Relaxed surfaces of HfAlCu2 (Fm-3m)

Miller indices refer to the conventional cell with roughly a = 6.2 Å. A slab's termination, or an adsorbate's site, needn't be the most stable one. Unless it was free, the lattice is the bulk crystal's, which may come from another functional.

A (110) slab (4 Al, 8 Cu and 4 Hf atoms), relaxed in RPBE:
16
Lattice="4.4336 0 0 0 6.27 0 0 0 21.6504" pbc="T T F"
Hf 0 0 7.513
Cu 2.217 1.58 7.464
Al 0 3.135 7.509
Cu 2.217 4.69 7.464
Al 2.217 0 9.7
Cu 0 1.537 9.729
Hf 2.217 3.135 9.695
Cu 0 4.733 9.729
Cu 2.217 1.598 11.922
Cu 2.217 4.672 11.922
Hf 0 0 11.956
Al 0 3.135 11.951
Al 2.217 0 14.142
Hf 2.217 3.135 14.138
Cu 0 1.555 14.186
Cu 0 4.715 14.186

A (110) slab with H added as an adsorbate (8 Al, 16 Cu, 1 H and 8 Hf atoms), relaxed in RPBE with the first 16 atoms held:
33
Lattice="4.4336 6.27 0 -4.4336 6.27 0 0 0 21.6504" pbc="T T F"
Cu -2.217 4.69 6.214
Cu 2.217 4.69 6.214
Cu -2.217 7.85 6.214
Cu 2.217 7.85 6.214
Hf 0 0 6.263
Al 0 3.135 6.259
Hf 0 6.27 6.263
Al 0 9.405 6.259
Hf -2.217 3.135 8.445
Hf 2.217 3.135 8.445
Al -2.217 6.27 8.45
Al 2.217 6.27 8.45
Cu 0 1.537 8.479
Cu 0 4.733 8.479
Cu 0 7.807 8.479
Cu 0 11.004 8.479
Al 0 3.139 10.526
Cu -2.323 4.676 10.649
Cu 2.323 4.677 10.649
Cu -2.119 7.854 10.638
Cu 2.119 7.854 10.638
Al 0 9.395 10.667
Hf 0 0.122 10.824
Hf 0 6.162 10.799
Hf -1.769 3.116 12.816
Hf 1.769 3.116 12.815
Cu 0.001 10.749 12.849
Al -2.21 6.273 12.872
Al 2.211 6.273 12.872
Cu 0 8.012 12.862
Cu 0 0.958 13.428
Cu 0 5.256 13.402
H 0 3.601 13.964

A (110) slab with H added as an adsorbate (8 Al, 16 Cu, 1 H and 8 Hf atoms), relaxed in RPBE with the first 16 atoms held:
33
Lattice="4.4336 6.27 0 -4.4336 6.27 0 0 0 21.6504" pbc="T T F"
Cu -2.217 4.69 6.214
Cu 2.217 4.69 6.214
Cu -2.217 7.85 6.214
Cu 2.217 7.85 6.214
Hf 0 0 6.263
Al 0 3.135 6.259
Hf 0 6.27 6.263
Al 0 9.405 6.259
Hf -2.217 3.135 8.445
Hf 2.217 3.135 8.445
Al -2.217 6.27 8.45
Al 2.217 6.27 8.45
Cu 0 1.537 8.479
Cu 0 4.733 8.479
Cu 0 7.807 8.479
Cu 0 11.004 8.479
Al 0 3.135 10.527
Cu -2.328 4.697 10.633
Cu 2.328 4.697 10.633
Cu -2.105 7.843 10.633
Cu 2.105 7.843 10.633
Al 0 9.405 10.662
Hf 0 0.126 10.821
Hf 0 6.144 10.821
Hf -1.81 3.135 12.791
Hf 1.81 3.135 12.791
Al -2.217 6.27 12.893
Al 2.217 6.27 12.893
Cu 0 8.034 12.854
Cu 0 10.776 12.854
Cu 0 1.047 13.408
Cu 0 5.223 13.408
H 0 3.135 13.912

A (110) slab with N added as an adsorbate (8 Al, 16 Cu, 8 Hf and 1 N atoms), relaxed in RPBE with the first 16 atoms held:
33
Lattice="4.4336 6.27 0 -4.4336 6.27 0 0 0 21.6504" pbc="T T F"
Cu -2.217 4.69 6.214
Cu 2.217 4.69 6.214
Cu -2.217 7.85 6.214
Cu 2.217 7.85 6.214
Hf 0 0 6.263
Al 0 3.135 6.259
Hf 0 6.27 6.263
Al 0 9.405 6.259
Hf -2.217 3.135 8.445
Hf 2.217 3.135 8.445
Al -2.217 6.27 8.45
Al 2.217 6.27 8.45
Cu 0 1.537 8.479
Cu 0 4.733 8.479
Cu 0 7.807 8.479
Cu 0 11.004 8.479
Al 0 3.135 10.507
Cu -2.286 4.686 10.653
Cu 2.286 4.686 10.653
Cu -2.147 7.854 10.653
Cu 2.147 7.854 10.653
Al 0 9.405 10.708
Hf 0 0.094 10.813
Hf 0 6.176 10.813
Hf -1.805 3.135 12.891
Hf 1.805 3.135 12.891
Al -2.217 6.27 12.868
Al 2.217 6.27 12.868
Cu 0 7.994 12.924
Cu 0 10.816 12.924
Cu 0 0.995 13.475
Cu 0 5.275 13.475
N 0 3.135 13.815

A (110) slab (8 Al, 16 Cu and 8 Hf atoms), relaxed in RPBE with the first 16 atoms held:
32
Lattice="4.4336 6.27 0 -4.4336 6.27 0 0 0 21.6504" pbc="T T F"
Cu -2.217 4.69 6.214
Cu 2.217 4.69 6.214
Cu -2.217 7.85 6.214
Cu 2.217 7.85 6.214
Hf 0 0 6.263
Al 0 3.135 6.259
Hf 0 6.27 6.263
Al 0 9.405 6.259
Hf -2.217 3.135 8.445
Hf 2.217 3.135 8.445
Al -2.217 6.27 8.45
Al 2.217 6.27 8.45
Cu 0 1.537 8.479
Cu 0 4.733 8.479
Cu 0 7.807 8.479
Cu 0 11.004 8.479
Al 0 3.135 10.561
Cu -2.299 4.688 10.645
Cu 2.299 4.688 10.645
Cu -2.135 7.852 10.645
Cu 2.135 7.852 10.645
Al 0 9.405 10.672
Hf 0 0.093 10.802
Hf 0 6.177 10.802
Hf -1.852 3.135 12.833
Hf 1.852 3.135 12.833
Al -2.217 6.27 12.894
Al 2.217 6.27 12.894
Cu 0 8.026 12.853
Cu 0 10.784 12.853
Cu 0 1.066 13.377
Cu 0 5.204 13.377
